Relaxed structures: Pnnm InS(100) on P-4m2 InGaSb2(100) [zincblende (110)]

2 cells of InS(100) on 3 of InGaSb2(100), with [001] along [011]; the film is strained by +2.5% and −1.8% in the plane and −1.2% along its normal. The learned potential PET-MAD placed the film on the substrate, for up to three pairs of terminations. DFT then relaxed up to 6 Å on each side of the interface, with the rest of the substrate held and the rest of the film rigid, and the same atoms of each slab alone.

The interface (15 Ga, 55 In, 40 S and 30 Sb atoms), relaxed in r2SCAN+rVV10:
140
Lattice="4.4447 6.3882 0 -8.8893 6.3882 0 0 0 60.48" pbc="T T F"
Sb -0.003 1.559 7.224
Sb -4.447 7.947 7.224
Sb -0.003 7.947 7.224
Ga -2.225 2.757 8.084
Ga -6.67 9.146 8.084
Ga -2.225 9.146 8.084
In 0.003 0.08 9.656
In -4.442 6.468 9.656
In 0.003 6.468 9.656
Sb -2.223 4.736 9.817
Sb 2.222 4.736 9.817
Sb -2.223 11.124 9.817
Sb 0 1.708 11.984
Ga -2.222 3.194 11.984
Ga 2.222 3.194 11.984
Sb -4.445 8.096 11.984
Sb 0 8.096 11.984
Ga -2.222 9.582 11.984
In 0 0 14.207
Sb -2.222 4.681 14.207
Sb 2.222 4.681 14.207
In -4.445 6.388 14.207
In 0 6.388 14.207
Sb -2.222 11.069 14.207
Sb 0 1.708 16.429
Ga -2.222 3.194 16.429
Ga 2.222 3.194 16.429
Sb -4.445 8.096 16.429
Sb 0 8.096 16.429
Ga -2.222 9.582 16.429
In 0 0 18.651
Sb -2.222 4.681 18.651
Sb 2.222 4.681 18.651
In -4.445 6.388 18.651
In 0 6.388 18.651
Sb -2.222 11.069 18.651
Sb 0 1.708 20.874
Ga -2.222 3.194 20.874
Ga 2.222 3.194 20.874
Sb -4.445 8.096 20.874
Sb 0 8.096 20.874
Ga -2.222 9.582 20.874
Sb 2.205 4.721 22.982
In 4.439 6.38 23.048
In -4.434 6.412 23.14
Sb -2.219 11.071 23.09
Sb -2.219 4.676 23.176
In -0.017 6.435 23.163
Ga -6.693 9.528 25.071
Sb 0 1.73 25.214
Sb 0.024 8.14 25.431
Sb -4.422 8.155 25.376
Ga -2.158 9.68 25.36
Ga -2.195 3.255 25.491
Sb 2.011 4.94 26.947
In -4.292 12.481 27.094
In -4.645 6.084 27.266
Sb -2.194 4.772 27.815
Sb -2.274 10.716 27.788
In -0.125 6.734 27.886
S -6.215 9.862 28.793
S -0.667 0.956 29.076
In 0.884 2.472 30.305
In -1.498 3.936 30.589
In 2.944 5.446 30.606
In 0.603 7.019 30.617
S -6.064 7.277 30.898
S -3.809 10.489 31.015
S -3.175 2.663 32.022
S -1.021 5.863 32.213
In -6.931 5.565 32.531
In -4.738 8.709 32.504
S -0.103 0.576 33.142
S 2.112 3.725 33.162
In -4.838 3.957 33.425
In -2.689 7.161 33.521
In 2.951 5.548 34.721
In 0.719 2.342 34.757
S -1.096 8.471 35.029
S -3.353 5.238 35.071
S -6.142 7.297 35.365
S -3.919 10.502 35.359
In -1.373 3.877 35.793
In 0.849 7.071 35.793
In -6.929 5.477 36.969
In -4.706 8.671 36.969
S -2.794 2.493 37.425
S -0.571 5.688 37.425
S -0.066 0.531 37.552
S 2.156 3.725 37.552
In -4.815 3.937 38.01
In -2.593 7.131 38.01
In 0.741 2.337 39.183
In 2.963 5.531 39.183
S -3.397 5.323 39.641
S -1.175 8.517 39.641
S -6.124 7.284 39.77
S -3.902 10.478 39.77
In -1.373 3.877 40.227
In 0.849 7.071 40.227
In -6.929 5.477 41.403
In -4.706 8.671 41.403
S -2.794 2.493 41.859
S -0.571 5.688 41.859
S -0.066 0.531 41.986
S 2.156 3.725 41.986
In -4.815 3.937 42.444
In -2.593 7.131 42.444
In 0.741 2.337 43.617
In 2.963 5.531 43.617
S -3.397 5.323 44.075
S -1.175 8.517 44.075
S -6.124 7.284 44.204
S -3.902 10.478 44.204
In -1.373 3.877 44.661
In 0.849 7.071 44.661
In -6.929 5.477 45.837
In -4.706 8.671 45.837
S -2.794 2.493 46.293
S -0.571 5.688 46.293
S -0.066 0.531 46.42
S 2.156 3.725 46.42
In -4.806 3.916 46.806
In -2.584 7.111 46.806
In 0.629 2.42 48.007
In 2.851 5.614 48.007
S -3.451 5.346 48.444
S -1.229 8.54 48.444
S -6.361 7.447 49.029
S -4.138 10.641 49.029
In -1.432 3.931 49.237
In 0.79 7.125 49.237
In -6.377 5.087 50.06
In -4.155 8.281 50.06
S -2.707 2.45 50.817
S -0.485 5.644 50.817
In -4.583 3.782 51.918
In -2.361 6.976 51.918
S -3.739 5.567 53.284
S -1.517 8.761 53.284

The strained slab of Pnnm InS(100) alone (40 In and 40 S atoms), relaxed in r2SCAN+rVV10:
80
Lattice="4.4447 6.3882 0 -8.8893 6.3882 0 0 0 38.4" pbc="T T F"
S -0.319 0.729 6.681
S 1.9 3.925 6.681
In 0.994 2.184 8.056
In 3.216 5.378 8.056
S -6.017 7.238 9.192
S -3.795 10.432 9.193
In -0.782 3.491 9.925
In 1.441 6.686 9.925
In -6.956 5.519 10.749
In -4.732 8.712 10.749
S -2.995 2.66 10.934
S -0.763 5.848 10.95
S -0.064 0.539 11.584
S 2.16 3.732 11.585
In -4.889 4.006 11.976
In -2.664 7.199 11.975
In 0.777 2.325 13.206
In 3 5.519 13.206
S -3.354 5.304 13.569
S -1.131 8.499 13.569
S -6.095 7.292 13.776
S -3.872 10.486 13.776
In -1.349 3.883 14.204
In 0.873 7.077 14.204
In -6.905 5.483 15.38
In -4.683 8.677 15.38
S -2.77 2.5 15.836
S -0.548 5.694 15.836
S -0.043 0.537 15.963
S 2.18 3.731 15.963
In -4.791 3.943 16.421
In -2.569 7.137 16.421
In 0.765 2.343 17.594
In 2.987 5.537 17.594
S -3.373 5.329 18.052
S -1.151 8.523 18.052
S -6.1 7.29 18.181
S -3.878 10.484 18.181
In -1.349 3.883 18.638
In 0.873 7.077 18.638
In -6.905 5.483 19.814
In -4.683 8.677 19.814
S -2.77 2.5 20.27
S -0.548 5.694 20.27
S -0.043 0.537 20.397
S 2.18 3.731 20.397
In -4.791 3.943 20.855
In -2.569 7.137 20.855
In 0.765 2.343 22.028
In 2.987 5.537 22.028
S -3.373 5.329 22.486
S -1.151 8.523 22.486
S -6.1 7.29 22.615
S -3.878 10.484 22.615
In -1.349 3.883 23.072
In 0.873 7.077 23.072
In -6.905 5.483 24.248
In -4.683 8.677 24.248
S -2.77 2.5 24.704
S -0.548 5.694 24.704
S -0.043 0.537 24.831
S 2.18 3.731 24.831
In -4.782 3.923 25.217
In -2.56 7.117 25.217
In 0.653 2.427 26.418
In 2.875 5.621 26.418
S -3.428 5.352 26.855
S -1.205 8.546 26.855
S -6.337 7.453 27.44
S -4.115 10.647 27.44
In -1.409 3.937 27.648
In 0.814 7.131 27.648
In -6.353 5.093 28.471
In -4.131 8.287 28.471
S -2.683 2.456 29.229
S -0.461 5.65 29.229
In -4.559 3.788 30.329
In -2.337 6.982 30.329
S -3.716 5.573 31.695
S -1.493 8.767 31.695

The interface (15 Ga, 55 In, 40 S and 30 Sb atoms), relaxed in r2SCAN+rVV10:
140
Lattice="4.4447 6.3882 0 -8.8893 6.3882 0 0 0 60.48" pbc="T T F"
Sb -2.229 4.46 7.258
Sb 2.215 4.46 7.258
Sb -2.229 10.848 7.258
In -4.452 5.939 8.008
In -0.007 5.939 8.008
In -4.452 12.327 8.008
Ga -2.217 3.246 9.64
Ga 2.228 3.246 9.64
Ga -2.217 9.634 9.64
Sb 0.003 1.752 9.7
Sb -4.441 8.14 9.7
Sb 0.003 8.14 9.7
In 0 0 11.918
Sb -2.222 4.681 11.918
Sb 2.222 4.681 11.918
In -4.445 6.388 11.918
In 0 6.388 11.918
Sb -2.222 11.069 11.918
Sb 0 1.708 14.14
Ga -2.222 3.194 14.14
Ga 2.222 3.194 14.14
Sb -4.445 8.096 14.14
Sb 0 8.096 14.14
Ga -2.222 9.582 14.14
In 0 0 16.362
Sb -2.222 4.681 16.362
Sb 2.222 4.681 16.362
In -4.445 6.388 16.362
In 0 6.388 16.362
Sb -2.222 11.069 16.362
Sb 0 1.708 18.585
Ga -2.222 3.194 18.585
Ga 2.222 3.194 18.585
Sb -4.445 8.096 18.585
Sb 0 8.096 18.585
Ga -2.222 9.582 18.585
In 0 0 20.807
Sb -2.222 4.681 20.807
Sb 2.222 4.681 20.807
In -4.445 6.388 20.807
In 0 6.388 20.807
Sb -2.222 11.069 20.807
Ga -2.21 3.16 22.939
Sb -0.005 8.127 22.969
Ga -2.262 9.573 23.003
Sb -0.014 1.662 23.111
Ga 2.212 3.19 23.074
Sb -4.469 8.055 23.09
Sb -2.234 4.764 25.011
In 0.056 6.312 25.088
Sb -2.251 11.145 25.184
Sb 2.197 4.559 25.396
In 4.341 6.362 25.405
In -4.438 6.491 25.467
Sb 0.018 8.359 26.995
Ga -2.504 9.239 26.991
Ga -1.97 3.241 27.111
Ga -6.642 9.49 27.697
Sb 0.001 1.569 27.759
Sb -4.508 7.875 27.95
S -2.558 4.618 28.808
S 0.608 7.147 29
In 1.781 4.152 30.173
In -3.022 2.703 30.487
In -0.763 5.477 30.457
In -0.643 1.268 30.668
S -5.141 4.011 30.906
S -2.679 7.166 30.938
S 3.306 5.451 31.808
S 1.162 2.363 32.015
In -4.162 5.79 32.401
In -1.93 8.93 32.528
S -2.134 4.365 33.118
S 0.159 7.56 33.118
In -4.019 10.58 33.344
In -6.197 7.37 33.409
In -2.945 2.579 34.726
In -0.712 5.773 34.684
S -7.78 6.077 34.94
S -5.533 9.293 34.968
S -4.968 4.02 35.317
S -2.732 7.214 35.313
In -0.835 1.055 35.745
In 1.387 4.249 35.745
In -4.169 5.843 36.921
In -1.947 9.037 36.921
S 0.585 2.438 37.377
S 2.808 5.633 37.377
S -2.142 4.401 37.504
S 0.08 7.595 37.504
In -6.283 7.383 37.962
In -4.061 10.578 37.962
In -2.95 2.595 39.135
In -0.727 5.789 39.135
S -7.701 5.997 39.593
S -5.478 9.191 39.593
S -4.974 4.036 39.722
S -2.751 7.23 39.722
In -0.835 1.055 40.178
In 1.387 4.249 40.178
In -4.169 5.843 41.354
In -1.947 9.037 41.354
S 0.585 2.438 41.81
S 2.808 5.633 41.81
S -2.142 4.401 41.938
S 0.08 7.595 41.938
In -6.283 7.383 42.396
In -4.061 10.578 42.396
In -2.95 2.595 43.569
In -0.727 5.789 43.569
S -7.701 5.997 44.027
S -5.478 9.191 44.027
S -4.974 4.036 44.155
S -2.751 7.23 44.155
In -0.835 1.055 44.612
In 1.387 4.249 44.612
In -4.169 5.843 45.788
In -1.947 9.037 45.788
S 0.585 2.438 46.244
S 2.808 5.633 46.244
S -2.142 4.401 46.371
S 0.08 7.595 46.371
In -6.292 7.404 46.758
In -4.069 10.598 46.758
In -2.838 2.511 47.958
In -0.615 5.706 47.958
S -7.646 5.974 48.396
S -5.424 9.168 48.396
S -4.737 3.873 48.98
S -2.515 7.067 48.98
In -0.776 1.001 49.189
In 1.446 4.195 49.189
In -4.721 6.233 50.011
In -2.498 9.427 50.011
S 0.498 2.482 50.769
S 2.721 5.676 50.769
In -6.515 7.538 51.87
In -4.293 10.732 51.87
S -7.359 5.753 53.235
S -5.136 8.947 53.235
